Relaxed crystal structures

LaZnAsO (P4/nmm), relaxed in r2SCAN+rVV10:
{"group": "P4/nmm", "origin": 2, "cell": {"a": 4.076, "c": 9.027}, "sites": [["La", "2c", 0.25, 0.25, 0.1351], ["Zn", "2b", 0.75, 0.25, 0.5], ["As", "2c", 0.25, 0.25, 0.6699], ["O", "2a", 0.75, 0.25, 0]]}

Ba2Zn2As2O (P-4m2), relaxed in r2SCAN+rVV10:
{"group": "P-4m2", "cell": {"a": 4.111, "c": 9.608}, "sites": [["Ba", "2g", 0, 0.5, 0.1616], ["Zn", "1c", 0.5, 0.5, 0.5], ["Zn", "1d", 0, 0, 0.5], ["As", "2g", 0, 0.5, 0.6571], ["O", "1a", 0, 0, 0]]}

CeZnAsN (P4/nmm), relaxed in r2SCAN+rVV10:
{"group": "P4/nmm", "origin": 2, "cell": {"a": 3.982, "c": 8.879}, "sites": [["Ce", "2c", 0.25, 0.25, 0.1252], ["Zn", "2b", 0.75, 0.25, 0.5], ["As", "2c", 0.25, 0.25, 0.6773], ["N", "2a", 0.75, 0.25, 0]]}

La3Zn3As3N2 (Pmmn), relaxed in r2SCAN+rVV10:
{"group": "Pmmn", "origin": 2, "cell": {"a": 12.041, "b": 3.992, "c": 9.335}, "sites": [["La", "2a", 0.25, 0.25, 0.1696], ["La", "4f", 0.5704, 0.25, 0.135], ["Zn", "2b", 0.25, 0.75, 0.5152], ["Zn", "4f", 0.4123, 0.25, 0.5073], ["As", "2a", 0.25, 0.25, 0.6805], ["As", "4f", 0.5861, 0.25, 0.6608], ["N", "4f", 0.3984, 0.25, 0.0117]]}

La3Zn3As3N2 (P21/m), relaxed in r2SCAN+rVV10:
{"group": "P2_1/m", "cell": {"a": 8.084, "b": 12.126, "c": 9.26, "beta": 90.24}, "sites": [["La", "4f", 0.1018, 0.4163, 0.1358], ["La", "2e", 0.1462, 0.75, 0.1204], ["La", "2e", 0.3572, 0.25, 0.8432], ["La", "4f", 0.3678, 0.5995, 0.8371], ["Zn", "2e", 0.1214, 0.25, 0.5043], ["Zn", "4f", 0.1333, 0.5799, 0.4889], ["Zn", "4f", 0.3746, 0.4184, 0.4994], ["Zn", "2e", 0.3882, 0.75, 0.4821], ["As", "4f", 0.1231, 0.4184, 0.665], ["As", "2e", 0.1389, 0.75, 0.6526], ["As", "2e", 0.3663, 0.25, 0.3401], ["As", "4f", 0.3845, 0.5791, 0.3195], ["N", "2e", 0.1381, 0.25, 0.996], ["N", "4f", 0.1527, 0.5729, -0.0141], ["N", "2e", 0.424, 0.75, -0.0136]]}

K14Zn3As6O (R-3), relaxed in r2SCAN+rVV10:
{"group": "R-3", "cell": {"a": 14.484, "c": 26.9}, "sites": [["K", "18f", 0.2249, 0.0452, 0.13], ["K", "18f", 0.5252, 0.9064, 0.1245], ["K", "6c", 0, 0, 0.2007], ["K", "18f", 0.8085, 0.9621, 0.0606], ["K", "18f", 0.476, 0.0948, 0.045], ["K", "6c", 0, 0, 0.3789], ["Zn", "18f", 0.2732, 0.8616, 0.0008], ["As", "18f", 0.2778, 0.8591, 0.0854], ["As", "18f", 0.2788, 0.8597, 0.9161], ["O", "6c", 0, 0, 0.1009]]}

Rb22Zn5As10O (P-1), relaxed in r2SCAN+rVV10:
{"group": "P-1", "cell": {"a": 15.439, "b": 20.859, "c": 9.757, "alpha": 85.18, "beta": 70.22, "gamma": 86.7}, "sites": [["Rb", "2i", 0.1256, 0.0185, 0.4237], ["Rb", "2i", 0.7708, 0.1009, 0.3783], ["Rb", "2i", 0.8538, 0.8448, 0.381], ["Rb", "2i", 0.4066, 0.1963, 0.3731], ["Rb", "2i", 0.0418, 0.2862, 0.3727], ["Rb", "2i", 0.6804, 0.3764, 0.3754], ["Rb", "2i", 0.3142, 0.4741, 0.3752], ["Rb", "2i", 0.9494, 0.5685, 0.3763], ["Rb", "2i", 0.5881, 0.6577, 0.3759], ["Rb", "2i", 0.2174, 0.7523, 0.3746], ["Rb", "2i", 0.492, 0.9296, 0.3754], ["Rb", "2i", 0.785, 0.9692, 0.1618], ["Rb", "2i", 0.0796, 0.9038, 0.1732], ["Rb", "2i", 0.0128, 0.1101, 0.1728], ["Rb", "2i", 0.3967, 0.0559, 0.1176], ["Rb", "2i", 0.6776, 0.2333, 0.1183], ["Rb", "2i", 0.3038, 0.3254, 0.1321], ["Rb", "2i", 0.9415, 0.4154, 0.1331], ["Rb", "2i", 0.5776, 0.5107, 0.1344], ["Rb", "2i", 0.2094, 0.6071, 0.1345], ["Rb", "2i", 0.8529, 0.6983, 0.1223], ["Rb", "2i", 0.4838, 0.7889, 0.1327], ["Zn", "2i", 0.6508, 0.086, -0.0021], ["Zn", "2i", 0.2651, 0.1738, -0.0006], ["Zn", "2i", 0.9158, 0.2573, -0.0011], ["Zn", "2i", 0.5464, 0.361, -0.0008], ["Zn", "2i", 0.181, 0.4554, -0.0002], ["As", "2i", 0.5876, 0.0793, 0.2463], ["As", "2i", 0.2128, 0.1674, 0.2487], ["As", "2i", 0.8617, 0.2538, 0.2481], ["As", "2i", 0.4933, 0.3526, 0.2482], ["As", "2i", 0.128, 0.4473, 0.249], ["As", "2i", 0.7663, 0.5371, 0.2492], ["As", "2i", 0.3997, 0.632, 0.25], ["As", "2i", 0.0333, 0.731, 0.2504], ["As", "2i", 0.6738, 0.816, 0.2495], ["As", "2i", 0.2972, 0.906, 0.2513], ["O", "2i", 0.9232, 0.9896, 0.2835]]}

Ba4Zn5As4O3 (I-4m2), relaxed in r2SCAN+rVV10:
{"group": "I-4m2", "cell": {"a": 4.138, "c": 38.865}, "sites": [["Ba", "4e", 0, 0, 0.4546], ["Ba", "4e", 0, 0, 0.2104], ["Zn", "2a", 0, 0, 0], ["Zn", "4f", 0, 0.5, 0.1275], ["Zn", "4f", 0, 0.5, 0.8731], ["As", "4e", 0, 0, 0.0889], ["As", "4e", 0, 0, 0.3341], ["O", "4f", 0, 0.5, 0], ["O", "2c", 0, 0.5, 0.25]]}

Ba4Zn5As4O3 (C2221), relaxed in r2SCAN+rVV10:
{"group": "C222_1", "cell": {"a": 5.88, "b": 38.803, "c": 5.88}, "sites": [["Ba", "4b", 0, 0.0394, 0.25], ["Ba", "4b", 0, 0.4606, 0.25], ["Ba", "4b", 0, 0.7045, 0.25], ["Ba", "4b", 0, 0.7955, 0.25], ["Zn", "4b", 0, 0.25, 0.25], ["Zn", "8c", 0.2498, 0.1221, 0.0002], ["Zn", "8c", 0.2502, 0.1227, 0.5002], ["As", "4b", 0, 0.1607, 0.25], ["As", "4b", 0, 0.3393, 0.25], ["As", "4b", 0, 0.5838, 0.25], ["As", "4b", 0, 0.9162, 0.25], ["O", "4a", 0.2501, 0, 0], ["O", "8c", 0.2251, 0.25, 0.0249]]}

Ba4Zn6As6O (P-4m2), relaxed in r2SCAN+rVV10:
{"group": "P-4m2", "cell": {"a": 4.097, "c": 23.169}, "sites": [["Ba", "2g", 0, 0.5, 0.0673], ["Ba", "2g", 0, 0.5, 0.646], ["Zn", "2e", 0, 0, 0.2074], ["Zn", "2f", 0.5, 0.5, 0.2085], ["Zn", "1c", 0.5, 0.5, 0.5], ["Zn", "1d", 0, 0, 0.5], ["As", "2g", 0, 0.5, 0.8573], ["As", "2g", 0, 0.5, 0.2737], ["As", "2g", 0, 0.5, 0.4343], ["O", "1a", 0, 0, 0]]}

Ba4Zn5As4O3 (Pmna), relaxed in r2SCAN:
{"group": "Pmna", "cell": {"a": 39.154, "b": 5.907, "c": 5.907}, "sites": [["Ba", "4e", 0.2106, 0, 0], ["Ba", "4f", 0.7106, 0.5, 0], ["Ba", "4f", 0.0453, 0.5, 0], ["Ba", "4e", 0.5453, 0, 0], ["Zn", "2a", 0, 0, 0], ["Zn", "2c", 0.5, 0.5, 0], ["Zn", "8i", 0.128, 0.2498, 0.7502], ["Zn", "8i", 0.1273, 0.2502, 0.2502], ["As", "4e", 0.0897, 0, 0], ["As", "4f", 0.5897, 0.5, 0], ["As", "4f", 0.1659, 0.5, 0], ["As", "4e", 0.6659, 0, 0], ["O", "4g", 0.25, 0.7499, 0.25], ["O", "4h", 0, 0.2231, 0.7769], ["O", "4h", 0, 0.2768, 0.2768]]}

Ba4Zn5As4O3 (Pmna), relaxed in r2SCAN+rVV10:
{"group": "Pmna", "cell": {"a": 38.799, "b": 5.88, "c": 5.88}, "sites": [["Ba", "4e", 0.2106, 0, 0], ["Ba", "4f", 0.7106, 0.5, 0], ["Ba", "4f", 0.0455, 0.5, 0], ["Ba", "4e", 0.5455, 0, 0], ["Zn", "2a", 0, 0, 0], ["Zn", "2c", 0.5, 0.5, 0], ["Zn", "8i", 0.1279, 0.2498, 0.7502], ["Zn", "8i", 0.1273, 0.2502, 0.2502], ["As", "4e", 0.0893, 0, 0], ["As", "4f", 0.5893, 0.5, 0], ["As", "4f", 0.1662, 0.5, 0], ["As", "4e", 0.6662, 0, 0], ["O", "4g", 0.25, 0.75, 0.25], ["O", "4h", 0, 0.2251, 0.7749], ["O", "4h", 0, 0.2749, 0.2749]]}
